Relaxed surfaces of Mg2NiGeZn2 (C2/m)

Miller indices refer to the conventional cell with roughly a = 8.8 Å, b = 5.2 Å, c = 4.8 Å, beta = 123.6°. A slab's termination, or an adsorbate's site, needn't be the most stable one. Unless it was free, the lattice is the bulk crystal's, which may come from another functional.

A (001) slab (4 Ge, 8 Mg, 4 Ni and 8 Zn atoms), relaxed in RPBE:
24
Lattice="5.1603 0 0 0.1094 9.0001 0 0 0 22.8349" pbc="T T F"
Ge 4.005 0.512 7.222
Mg 1.252 1.9 7.761
Mg 3.868 6.799 7.969
Zn 0.129 4.502 8.938
Zn 3.807 2.35 9.04
Zn 1.297 6.738 9.171
Zn 2.527 0.018 9.358
Ni 2.643 4.625 9.469
Ni 5.187 8.999 9.566
Mg 1.176 2.341 10.827
Mg 3.799 6.835 10.976
Ge 3.841 3.803 11.339
Ge 1.244 8.327 11.496
Mg 1.285 5.295 11.859
Mg 3.799 0.789 12.008
Ni 5.058 3.131 13.269
Ni 2.441 7.505 13.366
Zn 2.448 3.111 13.477
Zn 3.788 5.392 13.664
Zn 1.168 0.78 13.795
Zn 4.956 7.628 13.897
Mg 1.216 5.331 14.866
Mg 3.723 1.229 15.074
Ge 0.97 2.617 15.613

A (001) slab with H added as an adsorbate (4 Ge, 1 H, 8 Mg, 4 Ni and 8 Zn atoms), relaxed in RPBE with the first 15 atoms held:
25
Lattice="5.1603 0 0 0.1094 9.0001 0 0 0 22.8349" pbc="T T F"
Ge 4.005 0.512 5.972
Mg 1.252 1.9 6.511
Mg 3.868 6.799 6.719
Zn 0.129 4.502 7.688
Zn 3.807 2.35 7.79
Zn 1.297 6.738 7.921
Zn 2.527 0.018 8.108
Ni 2.643 4.625 8.219
Ni 5.187 8.999 8.316
Mg 1.176 2.341 9.577
Mg 3.799 6.835 9.726
Ge 3.841 3.803 10.089
Ge 1.244 8.327 10.246
Mg 1.285 5.295 10.609
Mg 3.799 0.789 10.758
Ni 5.081 3.172 12.01
Zn 2.46 3.135 12.219
Ni 2.335 7.469 12.212
Zn 3.777 5.393 12.387
Zn 1.14 0.874 12.459
Zn 4.863 7.698 12.674
Mg 1.15 5.211 13.597
H 1.476 7.244 13.558
Mg 3.777 1.361 13.874
Ge 1.113 2.562 14.447

A (001) slab with H added as an adsorbate (4 Ge, 1 H, 8 Mg, 4 Ni and 8 Zn atoms), relaxed in RPBE with the first 15 atoms held:
25
Lattice="5.1603 0 0 0.1094 9.0001 0 0 0 22.8349" pbc="T T F"
Ge 4.005 0.512 5.972
Mg 1.252 1.9 6.511
Mg 3.868 6.799 6.719
Zn 0.129 4.502 7.688
Zn 3.807 2.35 7.79
Zn 1.297 6.738 7.921
Zn 2.527 0.018 8.108
Ni 2.643 4.625 8.219
Ni 5.187 8.999 8.316
Mg 1.176 2.341 9.577
Mg 3.799 6.835 9.726
Ge 3.841 3.803 10.089
Ge 1.244 8.327 10.246
Mg 1.285 5.295 10.609
Mg 3.799 0.789 10.758
Ni 5.043 3.069 12.002
Zn 2.417 3.083 12.197
Ni 2.449 7.562 12.17
Zn 3.742 5.343 12.399
Zn 1.103 0.783 12.552
Zn 4.998 7.516 12.694
H 3.306 8.328 13.283
Mg 1.152 5.201 13.624
Mg 3.744 1.423 13.938
Ge 1.1 2.546 14.454

A (201) slab (8 Ge, 16 Mg, 8 Ni and 16 Zn atoms), relaxed in RPBE:
48
Lattice="8.7328 0 0 -3.1139 9.9537 0 0 0 23.419" pbc="T T F"
Ni 5.396 9.88 7.825
Zn 1.38 1.801 8.128
Ge 3.19 9.223 8.052
Zn -0.943 9.268 8.099
Mg 4.184 1.371 8.227
Ge 4.912 4.237 8.16
Zn 0.653 4.337 8.188
Mg 2.717 6.234 8.182
Zn -0.067 6.762 8.158
Mg 7.278 2.231 8.554
Mg 5.714 7.3 8.561
Ni 1.263 8.66 9.51
Ni 2.804 3.565 9.575
Mg 7.152 4.966 10.261
Mg 0.002 0.006 10.373
Zn 5.104 2.964 10.528
Zn 4.314 5.446 10.484
Ge -0.831 7.839 10.534
Zn 3.527 7.955 10.509
Zn 5.892 0.465 10.567
Ge 0.654 3.009 10.576
Mg 2.968 0.936 10.94
Mg 1.407 5.888 10.93
Ni 7.307 2.295 11.738
Ni 5.751 7.254 11.681
Mg 2.917 3.661 12.489
Mg 1.357 8.613 12.479
Ge 3.671 6.54 12.843
Zn 0.798 1.594 12.91
Ge 5.156 1.71 12.885
Zn 0.011 4.103 12.935
Zn -0.78 6.585 12.891
Zn -1.567 9.084 12.852
Mg 4.323 9.542 13.046
Mg 5.905 4.583 13.158
Ni 1.521 5.984 13.844
Ni 3.062 0.889 13.909
Mg 7.343 2.249 14.858
Mg 5.78 7.318 14.865
Mg 1.608 3.315 15.237
Zn 3.672 5.212 15.231
Mg 0.141 8.178 15.192
Zn 5.268 0.28 15.32
Zn 4.392 2.787 15.261
Ge -0.587 5.312 15.259
Zn 2.945 7.748 15.291
Ge 1.135 0.326 15.368
Ni 4.547 9.623 15.594

A (201) slab with H added as an adsorbate (8 Ge, 1 H, 16 Mg, 8 Ni and 16 Zn atoms), relaxed in RPBE with the first 33 atoms held:
49
Lattice="8.7328 0 0 -3.1139 9.9537 0 0 0 23.419" pbc="T T F"
Ni 5.396 9.88 6.575
Ge 3.19 9.223 6.802
Zn -0.943 9.268 6.849
Zn 1.38 1.801 6.878
Ge 4.912 4.237 6.91
Zn 0.653 4.337 6.938
Mg 2.717 6.234 6.932
Zn -0.067 6.762 6.908
Mg 4.184 1.371 6.977
Mg 7.278 2.231 7.304
Mg 5.714 7.3 7.311
Ni 2.804 3.565 8.325
Ni 1.263 8.66 8.26
Mg 7.152 4.966 9.011
Mg 0.002 0.006 9.123
Zn 4.314 5.446 9.234
Zn 5.892 0.465 9.317
Ge 0.654 3.009 9.326
Zn 5.104 2.964 9.278
Ge -0.831 7.839 9.284
Zn 3.527 7.955 9.259
Mg 2.968 0.936 9.69
Mg 1.407 5.888 9.68
Ni 5.751 7.254 10.431
Ni 7.307 2.295 10.488
Mg 2.917 3.661 11.239
Mg 1.357 8.613 11.229
Ge 5.156 1.71 11.635
Ge 3.671 6.54 11.593
Zn -0.78 6.585 11.641
Zn -1.567 9.084 11.602
Zn 0.798 1.594 11.66
Zn 0.011 4.103 11.685
Mg 4.32 9.534 11.776
Mg 5.891 4.6 11.892
Ni 1.511 5.982 12.578
Ni 3.064 0.906 12.687
Mg 7.347 2.293 13.533
Mg 5.759 7.369 13.628
Zn 4.315 2.846 13.921
Mg 0.123 8.136 13.945
Zn 5.157 0.229 14.037
Mg 1.583 3.325 13.986
Ge -0.594 5.299 14.014
Zn 3.652 5.257 14.018
Zn 2.946 7.764 14.003
Ge 1.13 0.284 14.109
Ni 4.471 9.749 14.36
H 6.649 0.938 14.978
